Relaxed structures: In0.1875Al0.0625Ga0.75As/In0.1875Ga0.8125As0.75Sb0.25 on GaAs(001)

Each layer is strained to the substrate's lattice, and an alloy is one quasirandom cell.

A superlattice of the two layers (AlAs42Ga37In10Sb6), relaxed in r2SCAN:
96
Lattice="7.9917 0 0 0 7.9917 0 0 0 35.5166" pbc="T T T"
Ga 0.056 4.025 0.708
In 0.023 7.955 0.681
Ga 3.95 4.091 0.759
Ga 3.974 7.863 0.782
As 5.999 3.955 2.07
As 5.925 0.047 2.198
As 2.006 4.042 2.219
As 2.066 7.942 2.296
Ga 2.035 2.019 3.626
Ga 5.954 2.04 3.594
Ga 2.023 5.967 3.72
In 5.992 5.955 3.698
As 7.982 2.093 4.985
As 4.002 2.01 5.104
As 0.1 5.897 5.167
As 3.92 5.99 5.234
In 0.008 0.046 6.583
Ga 3.984 0.029 6.59
Al 0.015 3.952 6.577
Ga 3.983 3.971 6.577
As 2.012 3.967 8.002
As 5.981 3.982 7.981
As 2.09 0.013 8.113
As 5.9 0.003 8.093
Ga 2.037 2.027 9.46
Ga 5.952 2.026 9.456
Ga 2.036 5.952 9.454
Ga 5.955 5.955 9.45
As 0.008 2.077 10.786
As 7.99 5.905 10.813
As 3.983 2.015 10.91
As 3.998 5.978 10.938
In 0.024 0.014 12.331
Ga 3.976 0.025 12.334
Ga 0.011 3.97 12.297
Ga 3.992 3.975 12.345
As 6.007 3.894 13.711
As 5.9 0.116 13.798
As 1.993 3.984 13.754
As 2.095 0.012 13.886
Ga 2.033 5.948 15.207
In 5.969 5.978 15.226
Ga 2.01 2.047 15.259
Ga 5.979 2.029 15.289
As 0.016 2.025 16.697
As 3.976 2.051 16.73
As 0.108 5.977 16.664
As 3.896 5.955 16.75
Ga 0.09 7.96 18.044
Ga 0.015 4.044 18.135
Ga 3.892 7.99 18.081
Ga 3.981 4.015 18.214
As 1.971 4.086 19.592
As 6.02 4.114 19.581
As 1.975 7.894 19.561
Sb 6.004 7.926 19.568
In 1.929 1.984 21.065
Ga 1.989 5.992 21.116
In 6.109 2.108 21.194
Ga 5.997 5.937 21.212
As 0.024 5.982 22.616
As 3.967 5.973 22.609
Sb 3.966 1.999 22.839
As 0.075 2.007 22.853
Ga 0.058 7.93 24.136
Ga 0.069 4.056 24.151
Ga 3.912 4.145 24.225
Ga 3.936 7.825 24.209
As 1.973 4.124 25.641
As 1.978 7.869 25.632
Sb 6.003 4.021 25.751
Sb 6.01 7.964 25.753
In 1.995 2.008 27.142
Ga 1.979 5.988 27.168
Ga 5.991 1.997 27.377
Ga 6.007 5.994 27.379
As 0.055 5.977 28.67
As 3.939 5.99 28.657
As 4.015 2.007 28.797
As 7.966 2.013 28.808
Ga 0.075 7.926 30.106
Ga 3.904 7.942 30.125
Ga 0.005 4.064 30.181
Ga 3.986 4.052 30.159
As 2.006 4.114 31.577
As 5.982 4.143 31.58
As 1.978 7.855 31.6
Sb 5.999 7.892 31.637
In 1.95 1.999 33.031
In 6.071 2.132 33.177
Ga 2.012 5.964 33.176
Ga 5.972 5.905 33.278
As 0.023 5.881 34.625
As 3.968 5.971 34.718
Sb 3.951 1.979 34.849
As 0.071 2.106 34.777
